Relaxed structures: In0.8125Ga0.1875As/Al0.25Ga0.75As0.3125Sb0.6875 on In0.75Al0.25As(001)

Each layer is strained to the substrate's lattice, and an alloy is one quasirandom cell.

Bulk Al0.25Ga0.75As0.3125Sb0.6875, strained in its (001) plane (4 Al, 5 As, 12 Ga and 11 Sb atoms), relaxed in r2SCAN+rVV10:
32
Lattice="8.4584 0 0 0 8.4584 0 0 0 11.9469" pbc="T T T"
Ga 4.211 4.238 0.576
Ga 0.018 4.333 0.637
Ga 4.292 8.446 0.666
Al 8.358 8.355 0.733
As 6.319 8.44 2.138
Sb 6.33 4.243 2.156
Sb 2.128 4.25 2.172
Sb 2.121 8.44 2.173
Al 6.345 1.986 3.611
Al 6.332 6.469 3.632
Ga 2.117 2.113 3.695
Ga 2.134 6.347 3.722
Sb 0.002 2.076 5.235
Sb 4.232 2.077 5.234
Sb 0.005 6.381 5.237
Sb 4.235 6.382 5.232
Ga 4.244 4.246 6.717
Ga 8.454 4.228 6.747
Ga 4.13 8.44 6.837
Ga 0.112 8.457 6.86
Sb 2.139 4.239 8.283
Sb 6.329 4.249 8.283
As 2.139 8.442 8.31
Sb 6.334 8.445 8.285
Ga 2.207 2.013 9.731
Al 6.23 2.117 9.805
Ga 2.125 6.438 9.8
Ga 6.34 6.351 9.851
Sb 0.011 2.094 11.2
As 4.213 2.084 11.21
As 0 6.378 11.191
As 4.232 6.372 11.195

A superlattice of the two layers (7 Al, 30 As, 22 Ga, 19 In and 18 Sb atoms), relaxed in r2SCAN:
96
Lattice="8.4584 0 0 0 8.4584 0 0 0 35.9978" pbc="T T T"
In 8.406 4.251 0.74
Ga 4.283 4.245 0.759
In 8.426 8.43 0.839
In 4.25 8.457 0.815
As 2.208 4.228 2.114
As 2.125 0.004 2.31
As 6.251 4.319 2.269
As 6.319 8.354 2.413
In 6.311 2.149 3.782
In 2.154 2.176 3.756
In 2.147 6.285 3.751
Ga 6.299 6.295 3.78
As 0.01 2.125 5.246
As 8.363 6.319 5.151
As 4.313 6.24 5.269
As 4.226 2.217 5.356
Ga 4.25 4.247 6.743
In 8.446 4.247 6.749
In 4.24 8.438 6.745
In 8.441 8.429 6.741
As 2.221 4.243 8.157
As 6.243 4.23 8.186
As 6.33 0.001 8.305
As 2.123 8.452 8.277
In 2.161 2.16 9.778
In 6.303 2.16 9.789
In 2.16 6.305 9.77
In 6.298 6.302 9.783
As 0.005 6.316 11.243
As 8.456 2.139 11.274
As 4.239 2.223 11.41
As 4.222 6.244 11.383
In 8.452 4.247 12.828
Ga 4.234 4.252 12.839
In 4.242 8.447 12.82
In 8.435 8.438 12.77
As 2.096 0.005 14.297
As 2.211 4.23 14.26
As 6.246 4.327 14.292
As 6.351 8.358 14.366
In 2.131 2.117 15.822
In 6.325 2.134 15.759
In 2.13 6.345 15.815
Ga 6.316 6.323 15.767
As 8.331 6.336 17.224
As 8.428 2.124 17.317
As 4.346 6.356 17.269
As 4.258 2.099 17.356
Ga 4.275 4.246 18.616
Ga 8.41 4.253 18.596
Al 8.336 8.444 18.596
Ga 4.331 8.439 18.673
As 6.364 0.001 20.104
Sb 2.107 4.249 20.091
Sb 2.095 8.435 20.077
Sb 6.351 4.226 20.205
Al 6.351 1.965 21.609
Ga 2.113 2.108 21.61
Ga 2.099 6.348 21.642
Al 6.363 6.491 21.595
Sb 4.222 6.39 23.139
Sb 0.022 2.07 23.189
Sb 4.214 2.07 23.176
Sb 0.011 6.384 23.204
Ga 4.238 4.256 24.638
Ga 8.455 4.224 24.692
Ga 0.123 0.001 24.811
Ga 4.12 8.431 24.767
Sb 2.14 4.241 26.215
Sb 6.323 4.249 26.214
As 2.142 8.438 26.245
Sb 6.331 8.446 26.209
Ga 2.208 2.011 27.653
Al 6.232 2.111 27.732
Ga 2.124 6.439 27.725
Ga 6.341 6.356 27.778
Sb 0.017 2.084 29.126
As 4.208 2.078 29.118
As 0.007 6.391 29.121
As 4.224 6.373 29.109
Ga 4.197 4.232 30.416
Ga 0.032 4.336 30.489
Ga 4.283 8.445 30.52
Al 8.369 8.358 30.632
Sb 2.134 4.242 32.037
Sb 6.324 4.24 31.952
As 6.293 8.438 31.996
Sb 2.15 8.446 32.074
Al 6.324 2.016 33.421
Al 6.299 6.434 33.444
Ga 2.14 2.125 33.603
Ga 2.175 6.332 33.602
Sb 8.409 2.076 35.031
Sb 8.432 6.377 34.986
Sb 4.287 2.185 35.116
Sb 4.275 6.285 35.127
